Relaxed structures: CdS/Zn0.125Mg0.875Se on InP(001)

Each layer is strained to the substrate's lattice, and an alloy is one quasirandom cell.

A superlattice of the two layers (Cd24Mg20S24Se24Zn4), relaxed in r2SCAN:
96
Lattice="8.3226 0 0 0 8.3226 0 0 0 35.2261" pbc="T T T"
Cd 4.176 0.019 0.686
Cd 8.31 0.019 0.702
Cd 4.176 4.14 0.656
Cd 8.309 4.141 0.693
S 2.086 0.013 2.148
S 2.092 4.146 2.135
S 6.238 0.004 2.178
S 6.233 4.156 2.164
Cd 2.084 2.084 3.63
Cd 6.24 2.084 3.641
Cd 2.084 6.238 3.6
Cd 6.24 6.238 3.63
S 0.004 2.082 5.097
S 4.159 2.081 5.102
S 0.009 6.241 5.083
S 4.154 6.242 5.088
Cd 0.002 4.165 6.559
Cd 4.16 4.165 6.561
Cd 0.002 8.319 6.559
Cd 4.16 8.319 6.561
S 2.081 0 8.031
S 6.242 0 8.029
S 2.081 4.162 8.028
S 6.242 4.162 8.025
Cd 2.083 2.083 9.496
Cd 6.239 2.083 9.497
Cd 2.083 6.24 9.495
Cd 6.239 6.24 9.496
S 0.001 2.086 10.961
S 4.16 2.091 10.973
S 0 6.238 10.957
S 4.16 6.233 10.969
Cd 0.003 4.164 12.432
Cd 0.004 8.321 12.417
Cd 4.156 8.321 12.424
Cd 4.155 4.164 12.459
S 2.066 4.172 13.928
S 6.253 4.166 13.912
S 2.077 8.313 13.892
S 6.244 8.319 13.876
Cd 2.06 2.063 15.364
Cd 6.259 2.063 15.353
Cd 2.057 6.261 15.402
Cd 6.26 6.26 15.368
S 4.164 2.081 16.799
S 4.175 6.242 16.834
S 8.316 2.012 16.862
S 8.303 6.314 16.897
Mg 4.171 0.016 18.108
Mg 4.175 4.146 18.116
Mg 8.308 4.149 18.121
Zn 8.302 0.023 18.157
Se 2.031 0 19.524
Se 6.286 0.051 19.585
Se 6.242 4.1 19.625
Se 2.081 4.162 19.565
Mg 2.072 2.074 21.022
Zn 6.261 2.065 21.029
Mg 2.068 6.249 21.026
Mg 6.255 6.242 21.039
Se 4.22 2.074 22.454
Se 8.271 2.079 22.475
Se 0.003 6.24 22.527
Se 4.158 6.244 22.505
Mg 4.174 0.009 23.978
Mg 8.31 0.009 23.986
Mg 4.175 4.149 23.985
Mg 8.31 4.149 23.992
Se 2.082 0.005 25.462
Se 6.241 -0.001 25.482
Se 2.076 4.157 25.483
Se 6.247 4.162 25.503
Mg 2.071 2.068 26.972
Mg 6.251 2.068 26.977
Mg 2.069 6.255 26.98
Mg 6.251 6.255 26.984
Se 4.161 2.084 28.438
Se 0 2.032 28.486
Se 4.165 6.24 28.46
Se 8.315 6.3 28.509
Mg 4.168 0.014 29.925
Zn 8.307 0.021 29.926
Mg 4.174 4.149 29.936
Mg 8.314 4.152 29.939
Se 2.02 0.001 31.334
Se 6.3 0.05 31.385
Se 6.245 4.107 31.445
Se 2.082 4.165 31.394
Mg 2.069 2.068 32.841
Zn 6.265 2.06 32.837
Mg 2.065 6.258 32.849
Mg 6.261 6.252 32.859
Se 4.227 2.064 34.239
Se 8.266 2.076 34.274
Se 0.004 6.245 34.339
Se 4.161 6.255 34.303
